Relaxed point defects in MoPt3Si4 (Pnma)

Each is one defect in a periodic cell, named by the atoms that it adds and removes. Nearby atoms may have rearranged, and its site needn't be the most stable one. Unless it was free, the lattice is the bulk crystal's, which may come from another functional.

Ti in place of one Mo atom (Mo15Pt48Si64Ti), relaxed in r2SCAN:
128
Lattice="5.5312 -6.9983 0 0 13.9967 0 0 0 24.4418" pbc="T T T"
Si 3.77 -2.628 0.483
Si 3.756 0.875 0.475
Si 3.77 4.378 0.483
Si 3.773 7.873 0.478
Pt 0.03 2.633 1.158
Pt 0.026 6.13 1.184
Pt 0.026 9.617 1.184
Pt 0.03 13.114 1.158
Pt 2.79 -0.877 1.808
Pt 2.79 2.627 1.808
Pt 2.794 6.127 1.815
Pt 2.794 9.619 1.815
Si 0.836 0.875 2.708
Si 0.879 4.377 2.688
Si 0.874 7.873 2.694
Si 0.879 11.369 2.688
Si 4.56 -4.384 3.573
Si 4.517 -0.87 3.571
Si 4.517 2.62 3.571
Si 4.56 6.134 3.573
Pt 2.78 -2.635 4.145
Pt 2.763 0.875 4.132
Pt 2.78 4.385 4.145
Pt 2.774 7.873 4.145
Mo 0.024 4.396 5.138
Mo 0.011 7.873 5.135
Mo 0.024 11.35 5.138
Ti 0.017 0.875 5.16
Si 1.816 -0.889 5.518
Si 1.816 2.639 5.518
Si 1.841 6.137 5.519
Si 1.841 9.609 5.519
Si 4.599 -4.349 6.694
Si 4.59 -0.87 6.7
Si 4.59 2.62 6.7
Si 4.599 6.099 6.694
Mo 2.783 -2.623 7.09
Mo 2.784 0.875 7.08
Mo 2.783 4.372 7.09
Mo 2.792 7.873 7.089
Pt 0.015 0.875 8.067
Pt 0.007 4.389 8.086
Pt 0.006 7.873 8.086
Pt 0.007 11.357 8.086
Si 1.753 -0.868 8.643
Si 1.753 2.618 8.643
Si 1.767 6.129 8.656
Si 1.767 9.617 8.656
Si 3.638 -2.623 9.532
Si 3.633 0.875 9.53
Si 3.638 4.373 9.532
Si 3.654 7.873 9.532
Pt 0.021 2.623 10.41
Pt 0.022 6.134 10.416
Pt 0.022 9.612 10.416
Pt 0.021 13.123 10.41
Pt 2.787 -0.877 11.038
Pt 2.787 2.627 11.038
Pt 2.789 6.122 11.041
Pt 2.789 9.624 11.041
Si 0.993 0.875 11.744
Si 0.992 4.376 11.743
Si 0.992 11.37 11.743
Si 0.996 7.873 11.753
Si 4.542 -4.373 12.693
Si 4.537 -0.874 12.694
Si 4.537 2.623 12.694
Si 4.542 6.122 12.693
Pt 2.742 -2.626 13.406
Pt 2.741 0.875 13.405
Pt 2.742 4.375 13.406
Pt 2.745 7.873 13.408
Pt 5.509 -6.124 14.032
Pt 5.509 -2.624 14.032
Pt 5.508 0.875 14.037
Pt 5.509 4.373 14.032
Si 1.883 -0.875 14.903
Si 1.883 2.625 14.903
Si 1.883 6.124 14.904
Si 1.883 9.623 14.904
Si 3.761 -2.625 15.782
Si 3.761 0.875 15.784
Si 3.761 4.374 15.782
Si 3.762 7.873 15.784
Pt 5.52 -4.374 16.363
Pt 5.519 -0.876 16.364
Pt 5.519 2.625 16.364
Pt 5.52 6.123 16.363
Mo 2.744 -0.875 17.359
Mo 2.744 2.625 17.359
Mo 2.745 6.123 17.359
Mo 2.745 9.623 17.359
Si 0.933 0.875 17.735
Si 0.933 4.374 17.736
Si 0.933 7.873 17.735
Si 0.933 11.372 17.736
Si 3.7 -2.625 18.927
Si 3.699 0.875 18.927
Si 3.7 4.374 18.927
Si 3.7 7.873 18.927
Mo 5.513 -4.373 19.302
Mo 5.512 -0.874 19.301
Mo 5.512 2.624 19.301
Mo 5.513 6.123 19.302
Pt 2.755 -0.877 20.298
Pt 2.755 2.626 20.298
Pt 2.756 6.124 20.299
Pt 2.756 9.622 20.299
Si 0.998 0.875 20.878
Si 0.998 4.376 20.881
Si 0.999 7.873 20.879
Si 0.998 11.37 20.881
Si 4.653 -4.371 21.758
Si 4.652 -0.871 21.755
Si 4.652 2.62 21.755
Si 4.653 6.121 21.758
Pt 2.748 -2.629 22.635
Pt 2.749 0.875 22.625
Pt 2.748 4.378 22.635
Pt 2.746 7.873 22.631
Pt 5.513 -6.124 23.249
Pt 5.512 -2.612 23.245
Pt 5.512 4.362 23.245
Pt 5.512 0.875 23.255
Si 1.782 -0.875 23.967
Si 1.782 2.624 23.967
Si 1.78 6.127 23.976
Si 1.78 9.619 23.976
